Relaxed structures from a DFT study of the aqueous cleavage of the Si-C bond of Si(OH)F2-CH3 (a cluster model of a low-k organosilicate) by HF; 3 further explicit waters

They can include metastable forms and fragments. Learned potentials proposed many of the starting structures.

The reactants' complex (1 C, 3 F, 11 H, 4 O and 1 Si atoms, singlet), relaxed in B3LYP-D4 in a continuum of water:
20
pbc="F F F"
O 0.71 1.423 -0.189
Si -0.864 1.613 -0.51
F -1.057 2.951 -1.391
F -1.556 2.004 0.893
C -1.716 0.205 -1.303
F 0.757 -2.564 -0.301
O 2.049 -0.44 -1.414
O 1.263 0.405 2.355
O -0.226 -1.72 1.725
H 1.245 0.734 -0.704
H -2.772 0.45 -1.497
H -1.67 -0.683 -0.654
H -1.23 -0.04 -2.261
H 1.141 0.915 1.524
H 1.922 -0.439 -2.376
H 1.614 -1.262 -1.095
H 0.321 -2.199 0.56
H 0.913 0.974 3.058
H 0.29 -0.915 2.021
H -1.131 -1.411 1.561

The products' complex (1 C, 3 F, 11 H, 4 O and 1 Si atoms, singlet), relaxed in B3LYP-D4 in a continuum of water:
20
pbc="F F F"
O 1.746 -1.792 -0.552
Si 0.973 -1.746 0.915
F 2.464 -1.736 1.714
F 0.578 -3.153 1.655
C 0.687 1.533 -1.614
F -0.574 -1.749 0.16
O -1.308 1.337 1.205
O -2.533 -0.02 -0.51
O 0.532 -0.311 1.693
H -2.463 0.326 -1.414
H 0.148 0.592 -1.793
H 1.318 1.768 -2.483
H 1.316 1.424 -0.72
H -0.039 2.344 -1.455
H -0.915 2.143 0.824
H -0.528 0.673 1.416
H -1.89 -0.762 -0.46
H -1.874 0.869 0.453
H 1.151 -1.792 -1.316
H 1.211 0.053 2.281

An intermediate (1 C, 3 F, 11 H, 4 O and 1 Si atoms, singlet), relaxed in B3LYP-D4 in a continuum of water:
20
pbc="F F F"
O 0.29 -0.049 -0.933
Si 1.637 1.156 -0.26
F 2.689 2.361 0.268
F 0.702 1.318 1.073
C 2.886 -0.207 -0.381
F 1.178 2.08 -1.531
O -2.164 0.904 -1.128
O -0.485 -2.03 0.627
O -2.885 -0.684 1.041
H 0.095 -0.84 -0.343
H 2.474 -1.165 -0.029
H 3.163 -0.343 -1.44
H 3.8 0.023 0.185
H -0.611 0.375 -1.083
H -2.526 0.424 -0.347
H -2.233 1.845 -0.904
H 0.011 -2.106 1.457
H -1.353 -1.636 0.878
H -2.964 -0.226 1.894
H -3.705 -1.198 0.958
